Relaxed structures from a DFT study of Si(nPr)Cl3 adsorbed on hydroxylated monoclinic HfO2(-111), with 2.3 terminal OH and 2.3 bridging OH per nm²

They can include metastable forms and reference structures, such as a clean host or a free molecule. Learned potentials proposed many of the starting structures, and made any amorphous part.

A slab (C3Cl3H19Hf36O78Si), relaxed in r2SCAN+rVV10 with the first 45 atoms held:
140
Lattice="11.8704 0 0 -4.9449 11.0328 0 0 0 32" pbc="T T F"
H 5.751 0.775 5.004
H 0.148 4.439 5
H 6.411 8.122 5.001
O 6.536 0.742 5.556
O 0.933 4.409 5.553
O 7.196 8.091 5.554
H 7.313 2.317 5.789
H 1.708 5.995 5.787
H -3.897 9.674 5.787
O 7.827 3.063 6.194
O 2.221 6.74 6.193
O -3.384 10.418 6.194
O 10.59 0.437 6.717
O 4.985 4.115 6.717
O -0.62 7.793 6.717
O 4.18 0.523 6.891
O -1.425 4.201 6.891
O 4.84 7.878 6.891
O 1.743 1.992 7.309
Hf 9.5 2.307 7.263
O 8.008 5.67 7.308
Hf 3.895 5.984 7.263
O 2.403 9.348 7.307
Hf -1.71 9.662 7.263
Hf 6.26 0.164 7.485
O 8.253 0.694 7.528
Hf 3.756 2.563 7.468
Hf 0.655 3.841 7.484
O 2.648 4.372 7.528
Hf -1.849 6.241 7.467
Hf 6.92 7.519 7.484
O -2.957 8.05 7.527
Hf 4.416 9.918 7.467
Hf 0.508 0.409 7.787
Hf 6.774 4.087 7.787
Hf 1.168 7.764 7.787
O 5.817 2.115 8.188
O 0.213 5.793 8.187
O 6.478 9.47 8.187
O -0.555 2.245 8.378
O 5.71 5.923 8.378
O 0.104 9.6 8.378
O 8.502 3.201 8.729
O 2.897 6.879 8.728
O -2.708 10.556 8.728
O 3.703 2.772 9.432
O -1.905 6.449 9.439
O 4.362 10.125 9.432
O 6.616 0.151 9.779
O 1.006 3.846 9.799
O 7.281 7.496 9.798
O 0.201 0.299 9.942
O 6.467 3.977 9.939
O 0.868 7.652 9.945
Hf 5.495 1.975 10.293
Hf -0.134 5.667 10.312
Hf 6.16 9.333 10.295
Hf 5.997 5.955 10.55
Hf 0.393 9.636 10.542
O 4.22 0.415 10.588
Hf -0.272 2.29 10.562
O -1.39 4.088 10.599
O 4.887 7.769 10.6
O 9.631 1.681 10.69
O 4.01 5.362 10.671
Hf 2.916 7.188 10.741
O -1.576 9.028 10.692
Hf -2.698 10.844 10.744
Hf 8.511 3.491 10.761
Hf 8.363 0.122 10.98
Hf 2.761 3.791 10.973
Hf -2.834 7.46 11.013
O 1.765 1.801 11.325
O 2.438 9.159 11.342
O 8.022 5.463 11.368
O 7.233 1.949 11.501
O 1.629 5.637 11.541
O -3.969 9.299 11.505
O 4.546 2.999 11.849
O 5.205 10.35 11.844
O -1.071 6.629 11.889
O -0.265 2.6 12.603
O 5.943 6.189 12.588
O 0.407 9.957 12.555
O 8.814 3.497 12.936
O 3.235 7.21 12.894
O -2.398 10.894 12.892
O 2.43 3.672 13.073
O -3.196 7.332 13.102
O 3.097 11.029 13.079
Hf 1.488 1.667 13.462
Hf 7.726 5.348 13.508
Hf 2.137 9.062 13.489
Hf 1.969 5.649 13.688
O 6.244 8.735 13.748
O 5.599 1.41 13.753
Hf 7.595 1.929 13.817
Hf 4.489 3.208 13.814
O 0.909 7.475 13.825
Hf -3.62 9.283 13.792
Hf 5.156 10.567 13.807
O 0.243 0.072 13.942
O 0.031 5.08 13.915
Hf -1.132 6.907 13.911
O 6.491 3.777 14.013
Hf -0.597 10.836 14.026
Hf -1.259 3.468 14.131
Hf 5.005 7.154 14.056
O -1.554 8.963 14.346
O 9.672 1.559 14.433
O 3.944 5.248 14.481
O -2.373 5.313 14.519
O 3.263 1.659 14.555
O 3.916 9.019 14.574
O 0.486 2.591 15.031
O 6.671 6.383 15.104
O 1.079 10.062 15.082
H 7.195 7.129 15.503
H 1.592 10.801 15.504
O 7.309 1.333 15.738
O -3.886 8.678 15.716
H 0.818 2.6 15.941
O 1.78 5.561 15.974
H 2.638 5.133 16.153
H 8.092 1.3 16.294
H -3.102 8.599 16.268
Cl -0.533 7.056 16.515
Cl -1.086 4.059 17.058
Si 0.694 5.228 17.251
Cl 1.916 3.409 17.714
H 2.044 7.728 18.018
H 3.081 6.415 18.557
C 2.19 6.996 18.819
C 0.972 6.063 18.892
H 0.081 6.634 19.162
H 1.13 5.297 19.654
C 2.429 7.72 20.138
H 3.3 8.373 20.078
H 1.565 8.333 20.405
H 2.596 7.008 20.949

A slab (C3Cl3H19Hf36O78Si), relaxed in r2SCAN+rVV10 with the first 45 atoms held:
140
Lattice="11.8704 0 0 -4.9449 11.0328 0 0 0 32" pbc="T T F"
H 5.751 0.775 5.004
H 0.148 4.439 5
H 6.411 8.122 5.001
O 6.536 0.742 5.556
O 0.933 4.409 5.553
O 7.196 8.091 5.554
H 7.313 2.317 5.789
H 1.708 5.995 5.787
H -3.897 9.674 5.787
O 7.827 3.063 6.194
O 2.221 6.74 6.193
O -3.384 10.418 6.194
O 10.59 0.437 6.717
O 4.985 4.115 6.717
O -0.62 7.793 6.717
O 4.18 0.523 6.891
O -1.425 4.201 6.891
O 4.84 7.878 6.891
O 1.743 1.992 7.309
Hf 9.5 2.307 7.263
O 8.008 5.67 7.308
Hf 3.895 5.984 7.263
O 2.403 9.348 7.307
Hf -1.71 9.662 7.263
Hf 6.26 0.164 7.485
O 8.253 0.694 7.528
Hf 3.756 2.563 7.468
Hf 0.655 3.841 7.484
O 2.648 4.372 7.528
Hf -1.849 6.241 7.467
Hf 6.92 7.519 7.484
O -2.957 8.05 7.527
Hf 4.416 9.918 7.467
Hf 0.508 0.409 7.787
Hf 6.774 4.087 7.787
Hf 1.168 7.764 7.787
O 5.817 2.115 8.188
O 0.213 5.793 8.187
O 6.478 9.47 8.187
O -0.555 2.245 8.378
O 5.71 5.923 8.378
O 0.104 9.6 8.378
O 8.502 3.201 8.729
O 2.897 6.879 8.728
O -2.708 10.556 8.728
O 3.7 2.768 9.435
O -1.904 6.447 9.437
O 4.358 10.12 9.434
O 6.614 0.147 9.786
O 1.006 3.829 9.79
O 7.276 7.503 9.79
O 0.205 0.299 9.94
O 6.47 3.976 9.938
O 0.866 7.654 9.941
Hf 5.492 1.978 10.296
Hf -0.117 5.656 10.304
Hf 6.152 9.332 10.295
Hf 5.997 5.954 10.538
Hf 0.394 9.632 10.547
O 4.226 0.413 10.615
Hf -0.27 2.28 10.558
O -1.382 4.09 10.614
O 4.883 7.769 10.617
O 9.626 1.678 10.677
O 4.017 5.361 10.671
O -1.581 9.036 10.68
Hf -2.698 10.852 10.748
Hf 8.515 3.489 10.753
Hf 2.903 7.171 10.752
Hf 8.36 0.117 10.987
Hf 2.754 3.8 10.985
Hf -2.841 7.471 10.992
O 1.77 1.799 11.345
O 8.037 5.466 11.353
O 2.431 9.148 11.358
O 7.236 1.95 11.505
O 1.626 5.628 11.512
O -3.971 9.307 11.504
O 4.554 3.009 11.847
O 5.21 10.361 11.844
O -1.054 6.673 11.87
O -0.285 2.546 12.591
O 5.978 6.206 12.564
O 0.388 9.897 12.578
O 8.814 3.511 12.93
O 3.188 7.198 12.922
O -2.399 10.882 12.91
O 2.432 3.664 13.081
O -3.184 7.337 13.084
O 3.086 11.014 13.087
Hf 1.477 1.68 13.494
Hf 7.731 5.353 13.489
Hf 2.127 9.034 13.514
O 5.606 1.397 13.748
O 6.255 8.746 13.733
Hf 7.598 1.925 13.809
Hf 4.499 3.212 13.809
O -0.018 5.069 13.805
Hf 1.979 5.599 13.82
Hf -1.122 6.889 13.849
Hf -3.618 9.287 13.787
Hf 5.157 10.563 13.806
O 0.247 0.088 13.991
O 6.512 3.776 14.019
Hf 4.998 7.148 14.018
O 0.902 7.45 14.013
Hf -0.598 10.829 14.034
Hf -1.261 3.46 14.095
O 9.672 1.548 14.416
O 4.067 5.25 14.41
O -1.551 8.939 14.395
O 3.274 1.661 14.563
O -2.378 5.338 14.561
O 3.922 9.016 14.571
O 0.489 2.679 15.066
O 6.684 6.417 15.075
O 1.076 10.07 15.106
H 7.192 7.207 15.425
H 0.989 3.419 15.498
H 1.592 10.814 15.51
O 1.742 4.989 15.748
O 7.968 8.663 15.716
O 7.321 1.367 15.751
H -3.096 8.59 16.235
H 8.131 1.305 16.265
H 2.55 4.95 16.266
H 7.838 5.856 16.784
H 5.567 4.842 16.932
Cl -0.932 6.88 16.97
Cl -1.452 3.546 17.061
H 7.546 3.501 17.614
C 8.071 5.589 17.817
Si -1.983 5.363 17.899
C 5.75 4.607 17.983
C 7.238 4.362 18.214
H 5.166 3.724 18.251
H 7.813 6.46 18.431
H 5.388 5.446 18.583
H 7.421 4.101 19.261
Cl -1.287 5.287 19.814

A slab (C3Cl3H19Hf36O78Si), relaxed in r2SCAN+rVV10 with the first 45 atoms held:
140
Lattice="11.8704 0 0 -4.9449 11.0328 0 0 0 32" pbc="T T F"
H 5.751 0.775 5.004
H 0.148 4.439 5
H 6.411 8.122 5.001
O 6.536 0.742 5.556
O 0.933 4.409 5.553
O 7.196 8.091 5.554
H 7.313 2.317 5.789
H 1.708 5.995 5.787
H -3.897 9.674 5.787
O 7.827 3.063 6.194
O 2.221 6.74 6.193
O -3.384 10.418 6.194
O 10.59 0.437 6.717
O 4.985 4.115 6.717
O -0.62 7.793 6.717
O 4.18 0.523 6.891
O -1.425 4.201 6.891
O 4.84 7.878 6.891
O 1.743 1.992 7.309
Hf 9.5 2.307 7.263
O 8.008 5.67 7.308
Hf 3.895 5.984 7.263
O 2.403 9.348 7.307
Hf -1.71 9.662 7.263
Hf 6.26 0.164 7.485
O 8.253 0.694 7.528
Hf 3.756 2.563 7.468
Hf 0.655 3.841 7.484
O 2.648 4.372 7.528
Hf -1.849 6.241 7.467
Hf 6.92 7.519 7.484
O -2.957 8.05 7.527
Hf 4.416 9.918 7.467
Hf 0.508 0.409 7.787
Hf 6.774 4.087 7.787
Hf 1.168 7.764 7.787
O 5.817 2.115 8.188
O 0.213 5.793 8.187
O 6.478 9.47 8.187
O -0.555 2.245 8.378
O 5.71 5.923 8.378
O 0.104 9.6 8.378
O 8.502 3.201 8.729
O 2.897 6.879 8.728
O -2.708 10.556 8.728
O 3.701 2.765 9.43
O -1.912 6.444 9.432
O 4.37 10.13 9.44
O 6.615 0.145 9.803
O 1.007 3.826 9.775
O 7.277 7.522 9.801
O 0.209 0.292 9.946
O 6.467 3.976 9.935
O 0.858 7.66 9.944
Hf 5.499 1.976 10.295
Hf -0.114 5.652 10.289
Hf 6.142 9.341 10.301
Hf -0.267 2.278 10.539
Hf 5.995 5.958 10.542
O 4.224 0.413 10.602
O -1.385 4.087 10.597
O 4.882 7.768 10.598
Hf 0.383 9.639 10.597
O 9.634 1.668 10.691
Hf 8.511 3.483 10.749
O 4.027 5.362 10.676
Hf 2.9 7.176 10.747
O -1.601 9.035 10.686
Hf -2.679 10.863 10.75
Hf 8.365 0.112 11.004
Hf 2.759 3.805 10.968
Hf -2.847 7.459 10.983
O 1.776 1.802 11.336
O 8.029 5.459 11.343
O 2.43 9.155 11.344
O 7.237 1.948 11.505
O 1.623 5.631 11.484
O -3.971 9.321 11.559
O 4.551 2.999 11.838
O -1.073 6.665 11.843
O 5.215 10.301 11.887
O -0.268 2.573 12.557
O 6.006 6.265 12.578
O 0.345 9.877 12.627
O 8.809 3.523 12.917
O 3.2 7.169 12.895
O -2.362 10.913 12.941
O 2.428 3.694 13.05
O -3.22 7.318 13.079
O 3.101 11.025 13.09
Hf 1.485 1.711 13.477
Hf 7.748 5.341 13.488
Hf 2.108 9.028 13.477
O -0.013 5.065 13.746
Hf -3.591 9.326 13.691
O 5.588 1.397 13.806
Hf 7.589 1.918 13.826
Hf 4.495 3.232 13.798
Hf 1.977 5.609 13.795
Hf -1.122 6.881 13.805
O 0.249 0.123 13.919
Hf 5.158 10.569 13.865
Hf -1.257 3.466 14.028
O 6.509 3.772 13.961
Hf 4.993 7.142 14.039
O 0.89 7.435 13.994
O 6.342 8.75 13.977
Hf -0.6 10.867 14.23
O 9.687 1.573 14.395
O 4.063 5.267 14.417
O -1.641 8.855 14.357
O 3.242 1.752 14.532
O 3.923 8.967 14.491
O -2.355 5.338 14.579
O 1.219 10.047 15.043
O 0.425 2.719 15.084
O 6.655 6.286 15.125
H 0.947 3.479 15.467
H 1.678 10.738 15.569
O 1.712 4.982 15.72
H 7.165 6.821 15.741
O 7.371 1.395 15.764
O -3.62 9.537 16.024
H -2.637 9.657 16.214
H 8.167 1.379 16.302
H 2.511 4.934 16.253
Cl 5.423 10.165 16.74
Cl -1.063 10.775 16.726
H 1.384 1.428 16.836
Si -4.444 10.259 17.278
H 10.903 1.9 17.471
C 0.95 0.955 17.72
H 0.704 3.726 17.851
C -0.211 1.802 18.256
H 1.756 0.887 18.458
C 0.26 3.184 18.689
Cl 7.591 8.996 18.874
H 11.173 1.295 19.096
H -0.57 3.781 19.072
H 1.012 3.111 19.478

A slab (C3Cl3H19Hf36O78Si), relaxed in r2SCAN+rVV10 with the first 45 atoms held:
140
Lattice="11.8704 0 0 -4.9449 11.0328 0 0 0 32" pbc="T T F"
H 5.751 0.775 5.004
H 0.148 4.439 5
H 6.411 8.122 5.001
O 6.536 0.742 5.556
O 0.933 4.409 5.553
O 7.196 8.091 5.554
H 7.313 2.317 5.789
H 1.708 5.995 5.787
H -3.897 9.674 5.787
O 7.827 3.063 6.194
O 2.221 6.74 6.193
O -3.384 10.418 6.194
O 10.59 0.437 6.717
O 4.985 4.115 6.717
O -0.62 7.793 6.717
O 4.18 0.523 6.891
O -1.425 4.201 6.891
O 4.84 7.878 6.891
O 1.743 1.992 7.309
Hf 9.5 2.307 7.263
O 8.008 5.67 7.308
Hf 3.895 5.984 7.263
O 2.403 9.348 7.307
Hf -1.71 9.662 7.263
Hf 6.26 0.164 7.485
O 8.253 0.694 7.528
Hf 3.756 2.563 7.468
Hf 0.655 3.841 7.484
O 2.648 4.372 7.528
Hf -1.849 6.241 7.467
Hf 6.92 7.519 7.484
O -2.957 8.05 7.527
Hf 4.416 9.918 7.467
Hf 0.508 0.409 7.787
Hf 6.774 4.087 7.787
Hf 1.168 7.764 7.787
O 5.817 2.115 8.188
O 0.213 5.793 8.187
O 6.478 9.47 8.187
O -0.555 2.245 8.378
O 5.71 5.923 8.378
O 0.104 9.6 8.378
O 8.502 3.201 8.729
O 2.897 6.879 8.728
O -2.708 10.556 8.728
O 3.698 2.749 9.43
O -1.911 6.449 9.432
O 4.36 10.126 9.434
O 6.606 0.143 9.802
O 1.012 3.812 9.776
O 7.276 7.512 9.797
O 0.209 0.294 9.942
O 6.477 3.984 9.938
O 0.859 7.661 9.941
Hf 5.498 1.972 10.294
Hf -0.11 5.646 10.277
Hf 6.143 9.341 10.306
Hf -0.265 2.269 10.539
Hf 5.996 5.962 10.543
O 4.226 0.41 10.649
O -1.38 4.086 10.591
O 4.881 7.767 10.608
Hf 0.384 9.636 10.604
O 9.632 1.678 10.683
Hf 8.516 3.495 10.746
O 4.024 5.363 10.665
Hf 2.897 7.176 10.743
O -1.593 9.027 10.676
Hf -2.688 10.835 10.761
Hf 8.366 0.117 10.993
Hf 2.761 3.804 10.961
Hf -2.853 7.474 10.991
O 1.791 1.769 11.362
O 8.043 5.481 11.359
O 2.418 9.155 11.354
O 7.242 1.955 11.497
O 1.624 5.631 11.475
O -3.977 9.315 11.533
O 4.565 3.025 11.823
O -1.059 6.654 11.831
O 5.19 10.324 11.862
O -0.258 2.568 12.553
O 6.008 6.245 12.582
O 0.311 9.826 12.653
O 8.817 3.533 12.905
O 3.199 7.161 12.891
O 2.431 3.695 13.033
O -2.355 10.823 13.025
O -3.132 7.373 13.112
O 3.085 11.022 13.086
Hf 1.482 1.688 13.486
Hf 7.755 5.355 13.493
Hf 2.099 9.017 13.482
O 0.004 5.03 13.722
O 5.606 1.427 13.76
Hf 7.608 1.936 13.807
Hf 4.506 3.268 13.776
Hf 2.001 5.589 13.797
Hf -1.07 6.781 13.782
O 6.267 8.754 13.808
Hf -3.671 9.321 13.813
O 0.211 0.121 13.858
Hf 5.119 10.567 13.851
Hf -1.256 3.43 14.03
O 6.528 3.787 13.956
Hf 4.982 7.15 14.029
O 0.903 7.402 14.011
Hf -0.559 10.959 14.22
O 9.673 1.58 14.361
O 4.059 5.263 14.418
O 3.265 1.788 14.488
O 3.904 8.956 14.511
O -2.332 5.305 14.579
O -1.543 8.773 14.601
O 1.228 10.062 15.032
O 0.428 2.685 15.083
O 6.674 6.333 15.07
H 0.945 3.434 15.492
H -1.541 8.907 15.567
H 1.688 10.718 15.595
O 7.364 1.448 15.747
O 1.7 4.965 15.714
O -3.809 9.313 15.846
H 7.034 6.642 15.91
H 8.135 1.444 16.319
H 2.471 4.931 16.286
Cl 5.435 10.573 16.678
Cl -1.038 10.881 16.654
H 1.553 1.264 17.155
Si 7.26 9.616 17.177
Cl 6.667 7.796 17.992
H 0.117 1.529 18.122
C 1.133 1.127 18.155
C -3.869 10.664 18.496
H -2.859 10.278 18.671
H 1.972 2.971 18.927
H 3.006 1.554 19.145
C 1.972 1.904 19.16
H -4.437 10.499 19.418
H 1.587 1.781 20.175

A slab (C3Cl3H19Hf36O78Si), relaxed in r2SCAN+rVV10 with the first 45 atoms held:
140
Lattice="11.8704 0 0 -4.9449 11.0328 0 0 0 32" pbc="T T F"
H 5.751 0.775 5.004
H 0.148 4.439 5
H 6.411 8.122 5.001
O 6.536 0.742 5.556
O 0.933 4.409 5.553
O 7.196 8.091 5.554
H 7.313 2.317 5.789
H 1.708 5.995 5.787
H -3.897 9.674 5.787
O 7.827 3.063 6.194
O 2.221 6.74 6.193
O -3.384 10.418 6.194
O 10.59 0.437 6.717
O 4.985 4.115 6.717
O -0.62 7.793 6.717
O 4.18 0.523 6.891
O -1.425 4.201 6.891
O 4.84 7.878 6.891
O 1.743 1.992 7.309
Hf 9.5 2.307 7.263
O 8.008 5.67 7.308
Hf 3.895 5.984 7.263
O 2.403 9.348 7.307
Hf -1.71 9.662 7.263
Hf 6.26 0.164 7.485
O 8.253 0.694 7.528
Hf 3.756 2.563 7.468
Hf 0.655 3.841 7.484
O 2.648 4.372 7.528
Hf -1.849 6.241 7.467
Hf 6.92 7.519 7.484
O -2.957 8.05 7.527
Hf 4.416 9.918 7.467
Hf 0.508 0.409 7.787
Hf 6.774 4.087 7.787
Hf 1.168 7.764 7.787
O 5.817 2.115 8.188
O 0.213 5.793 8.187
O 6.478 9.47 8.187
O -0.555 2.245 8.378
O 5.71 5.923 8.378
O 0.104 9.6 8.378
O 8.502 3.201 8.729
O 2.897 6.879 8.728
O -2.708 10.556 8.728
O 3.696 2.752 9.436
O -1.909 6.443 9.433
O 4.358 10.12 9.431
O 6.597 0.147 9.799
O 1.016 3.815 9.784
O 7.279 7.508 9.793
O 0.207 0.291 9.94
O 6.478 3.984 9.94
O 0.86 7.658 9.941
Hf 5.485 1.982 10.309
Hf -0.102 5.643 10.28
Hf 6.144 9.335 10.293
Hf -0.267 2.271 10.534
Hf 5.996 5.957 10.545
O -1.379 4.087 10.596
O 4.885 7.77 10.613
Hf 0.384 9.631 10.601
O 4.225 0.408 10.662
O 9.626 1.679 10.665
Hf 8.515 3.492 10.748
O 4.024 5.367 10.669
Hf 2.899 7.18 10.744
O -1.597 9.022 10.668
Hf -2.686 10.835 10.759
Hf 8.352 0.123 10.975
Hf 2.772 3.803 10.984
Hf -2.848 7.462 10.986
O 2.426 9.16 11.344
O 1.778 1.768 11.362
O 8.048 5.476 11.367
O 7.238 1.953 11.5
O 1.631 5.639 11.484
O -3.983 9.305 11.532
O -1.053 6.656 11.832
O 5.198 10.351 11.838
O 4.564 3.025 11.853
O -0.293 2.542 12.552
O 6.006 6.232 12.576
O 0.32 9.792 12.645
O 8.813 3.512 12.912
O 3.194 7.197 12.904
O 2.415 3.697 13.048
O -2.383 10.789 12.989
O -3.124 7.371 13.115
O 3.083 11.019 13.069
Hf 1.45 1.679 13.477
Hf 7.74 5.345 13.503
Hf 2.101 9.024 13.49
O -0.004 5.029 13.717
O 6.265 8.746 13.724
O 5.606 1.418 13.775
Hf 7.594 1.924 13.812
Hf 4.49 3.263 13.846
Hf 2.001 5.593 13.805
Hf -1.068 6.78 13.783
Hf -3.678 9.307 13.766
Hf 5.122 10.565 13.798
O 0.211 0.094 13.928
Hf -1.265 3.429 14.037
O 6.532 3.782 13.972
Hf 4.988 7.153 14.024
O 0.899 7.402 14.028
Hf -0.577 10.943 14.206
O 9.675 1.553 14.395
O 3.227 1.743 14.408
O 4.06 5.285 14.386
O 3.94 9 14.549
O -2.336 5.305 14.572
O -1.538 8.823 14.611
O 1.219 10.045 15.044
O 0.417 2.688 15.068
O 6.661 6.347 15.093
H 0.943 3.427 15.486
H -1.616 8.872 15.579
H 1.697 10.739 15.552
O 7.38 1.349 15.747
O 1.713 4.942 15.707
H 7.149 6.969 15.661
O 4 0.012 16.211
Cl -3.938 8.991 16.247
H 8.188 1.334 16.265
H 2.477 4.841 16.282
Cl 4.704 3.025 16.686
Si 3.93 1.125 17.337
Cl 1.992 1.557 17.852
H 5.961 0.572 18.476
C 4.935 0.725 18.833
H -0.359 10.779 19.186
H 5.253 2.713 19.606
C 4.907 1.743 19.974
H 3.875 1.891 20.304
H 6.81 1.184 20.853
C 5.767 1.309 21.154
H 5.424 0.354 21.557
H 5.737 2.044 21.96
